Relaxed surfaces of Sc5Se6 (C2/m)

Miller indices refer to the conventional cell with roughly a = 6.6 Å, b = 11.5 Å, c = 6.6 Å, beta = 109.5°. A slab's termination, or an adsorbate's site, needn't be the most stable one. Unless it was free, the lattice is the bulk crystal's, which may come from another functional.

A (10-1) slab (20 Sc and 24 Se atoms), relaxed in r2SCAN+rVV10:
44
Lattice="7.6388 0 0 0 11.4521 0 0 0 23.0989" pbc="T T F"
Se 1.899 0 7.11
Se 5.756 0 7.347
Se 1.957 3.78 7.379
Se 5.689 3.759 7.387
Se 1.957 7.672 7.379
Se 5.689 7.693 7.387
Sc 0.023 1.922 7.699
Sc 3.81 1.869 7.714
Sc 3.834 5.726 7.68
Sc 0.023 9.53 7.699
Sc 3.81 9.583 7.714
Sc 1.893 3.834 10.122
Se 7.636 5.726 10.11
Sc 1.893 7.618 10.122
Sc 5.759 0 10.196
Sc 5.748 3.81 10.157
Sc 5.748 7.642 10.157
Se 0.049 1.868 10.265
Se 3.796 1.866 10.273
Se 3.824 5.726 10.283
Se 0.049 9.584 10.265
Se 3.796 9.586 10.273
Se 1.915 0 12.816
Se 1.942 3.86 12.826
Se 5.689 3.858 12.833
Se 1.942 7.592 12.826
Se 5.689 7.594 12.833
Sc 7.629 1.916 12.941
Sc 7.618 5.726 12.903
Sc 7.629 9.536 12.941
Se 5.741 0 12.989
Sc 3.845 1.892 12.977
Sc 3.845 9.56 12.977
Sc 1.904 0 15.419
Sc 5.715 3.804 15.4
Sc 1.929 3.857 15.385
Sc 1.929 7.595 15.385
Sc 5.715 7.648 15.4
Se 3.781 1.946 15.72
Se 0.049 1.967 15.712
Se 0.049 9.485 15.712
Se 3.781 9.506 15.72
Se 7.621 5.726 15.751
Se 3.839 5.726 15.988

A (131) slab (20 Sc and 24 Se atoms), relaxed in r2SCAN+rVV10:
44
Lattice="8.5374 0 0 3.4177 10.2619 0 0 0 23.05" pbc="T T F"
Se 7.273 8.979 7.106
Se 7.277 0.432 7.331
Se 2.14 2.099 7.351
Se 5.618 3.819 7.375
Se 8.906 5.585 7.37
Se 3.835 7.31 7.376
Sc 4.677 1.286 7.673
Sc 8.159 3.016 7.681
Sc 6.366 6.421 7.678
Sc 9.823 8.102 7.689
Sc 4.736 9.817 7.693
Sc 2.175 2.157 10.114
Sc 5.522 3.861 10.147
Se 2.995 4.713 10.109
Sc 8.987 5.578 10.135
Sc 7.269 0.41 10.16
Se 4.687 1.225 10.214
Se 6.417 6.469 10.229
Sc 3.834 7.248 10.175
Se 9.777 8.145 10.244
Se 4.748 9.814 10.248
Se 8.121 2.995 10.273
Se 7.265 0.49 12.837
Se 2.083 2.163 12.802
Se 5.592 3.833 12.806
Se 8.952 5.508 12.821
Se 7.248 8.982 12.777
Sc 4.683 1.305 12.89
Sc 2.998 4.729 12.875
Sc 6.382 6.399 12.915
Se 3.837 7.264 12.941
Sc 9.847 8.116 12.903
Sc 4.656 9.82 12.936
Sc 7.275 0.429 15.377
Sc 2.096 2.161 15.357
Sc 5.546 3.875 15.361
Sc 9.003 5.556 15.372
Sc 7.211 8.961 15.369
Se 4.675 1.283 15.719
Se 2.997 4.667 15.674
Se 6.463 6.392 15.68
Se 9.751 8.158 15.675
Se 4.692 9.878 15.699
Se 8.096 2.998 15.944
